Relaxed surfaces of Au2TlSb2 (C2/m)

Miller indices refer to the conventional cell with roughly a = 12.5 Å, b = 4.6 Å, c = 5.1 Å, beta = 111.2°. A slab's termination, or an adsorbate's site, needn't be the most stable one. Unless it was free, the lattice is the bulk crystal's, which may come from another functional.

A (20-1) slab (8 Au, 8 Sb and 4 Tl atoms), relaxed in r2SCAN+rVV10 with the first 10 atoms held:
20
Lattice="6.5429 0 0 -3.1194 8.4799 0 0 0 23.487" pbc="T T F"
Au 1.233 0.454 9.929
Au -0.327 4.694 9.929
Sb 5.71 2.101 10.511
Sb 4.151 6.341 10.511
Tl 2.95 3.492 11.743
Tl 1.39 7.732 11.743
Sb 1.749 0.643 12.976
Sb 0.189 4.883 12.976
Au -0.316 2.29 13.558
Au -1.876 6.53 13.558
Tl 3.428 8.444 7.324
Sb 3.787 1.416 8.429
Sb 2.225 5.612 8.436
Au 1.759 3.055 9.109
Au 0.24 7.31 9.114
Au 4.1 3.913 14.373
Au 2.581 8.169 14.378
Sb 3.673 1.328 15.058
Sb 2.115 5.612 15.051
Tl 0.912 2.78 16.163

A (20-1) slab with S added as an adsorbate (8 Au, 1 S, 8 Sb and 4 Tl atoms), relaxed in r2SCAN+rVV10 with the first 11 atoms held:
21
Lattice="6.5429 0 0 -3.1194 8.4799 0 0 0 23.487" pbc="T T F"
Tl 3.428 8.444 6.074
Sb 3.787 1.416 7.179
Sb 2.225 5.612 7.186
Au 1.759 3.055 7.859
Au 0.24 7.31 7.864
Au 1.233 0.454 8.679
Au -0.327 4.694 8.679
Sb 5.71 2.101 9.261
Sb 4.151 6.341 9.261
Tl 2.95 3.492 10.493
Tl 1.39 7.732 10.493
Sb 1.731 0.595 11.79
Sb 0.11 4.922 12.01
Au -0.411 2.256 12.134
Au -2.113 6.452 12.225
Au 4.1 3.836 13.209
Au 2.564 8.219 13.241
Sb 3.591 1.29 13.894
S 0.604 5.228 14.427
Sb 2.987 5.897 14.584
Tl 0.596 2.32 14.983

A (20-1) slab with S added as an adsorbate (8 Au, 1 S, 8 Sb and 4 Tl atoms), relaxed in r2SCAN+rVV10 with the first 11 atoms held:
21
Lattice="6.5429 0 0 -3.1194 8.4799 0 0 0 23.487" pbc="T T F"
Tl 3.428 8.444 6.074
Sb 3.787 1.416 7.179
Sb 2.225 5.612 7.186
Au 1.759 3.055 7.859
Au 0.24 7.31 7.864
Au 1.233 0.454 8.679
Au -0.327 4.694 8.679
Sb 5.71 2.101 9.261
Sb 4.151 6.341 9.261
Tl 2.95 3.492 10.493
Tl 1.39 7.732 10.493
Sb 1.721 0.446 11.939
Sb 0.126 4.956 11.967
Au -2.226 6.39 12.166
Au -0.18 2.318 12.277
Au 2.525 8.284 13.19
Au 4.329 3.948 13.324
Sb 2.177 5.655 13.925
Sb 3.271 0.232 14.362
S 3.348 2.59 15.019
Tl -0.007 2.23 15.219

A (20-1) slab with S added as an adsorbate (8 Au, 1 S, 8 Sb and 4 Tl atoms), relaxed in r2SCAN+rVV10 with the first 11 atoms held:
21
Lattice="6.5429 0 0 -3.1194 8.4799 0 0 0 23.487" pbc="T T F"
Tl 3.428 8.444 6.074
Sb 3.787 1.416 7.179
Sb 2.225 5.612 7.186
Au 1.759 3.055 7.859
Au 0.24 7.31 7.864
Au 1.233 0.454 8.679
Au -0.327 4.694 8.679
Sb 5.71 2.101 9.261
Sb 4.151 6.341 9.261
Tl 2.95 3.492 10.493
Tl 1.39 7.732 10.493
Sb 1.749 0.58 11.813
Sb 0.311 4.958 11.965
Au -0.138 2.355 12.481
Au -1.835 6.499 12.491
Au 4.206 3.925 13.186
Au 2.668 8.174 13.212
Sb 3.754 1.348 13.756
Sb 2.232 5.608 13.991
Tl 0.61 2.756 15.425
S 2.885 1.187 15.918

A (20-1) slab (8 Au, 8 Sb and 4 Tl atoms), relaxed in r2SCAN+rVV10 with the first 11 atoms held:
20
Lattice="6.5429 0 0 -3.1194 8.4799 0 0 0 23.487" pbc="T T F"
Tl 3.428 8.444 6.074
Sb 3.787 1.416 7.179
Sb 2.225 5.612 7.186
Au 1.759 3.055 7.859
Au 0.24 7.31 7.864
Au 1.233 0.454 8.679
Au -0.327 4.694 8.679
Sb 5.71 2.101 9.261
Sb 4.151 6.341 9.261
Tl 2.95 3.492 10.493
Tl 1.39 7.732 10.493
Sb 1.773 0.538 11.927
Sb 0.28 4.995 11.92
Au -0.275 2.369 12.33
Au -1.93 6.399 12.525
Au 4.023 3.777 13.222
Au 2.632 8.26 13.154
Sb 2.205 5.685 13.945
Sb 3.659 1.236 13.978
Tl 0.893 2.81 14.966
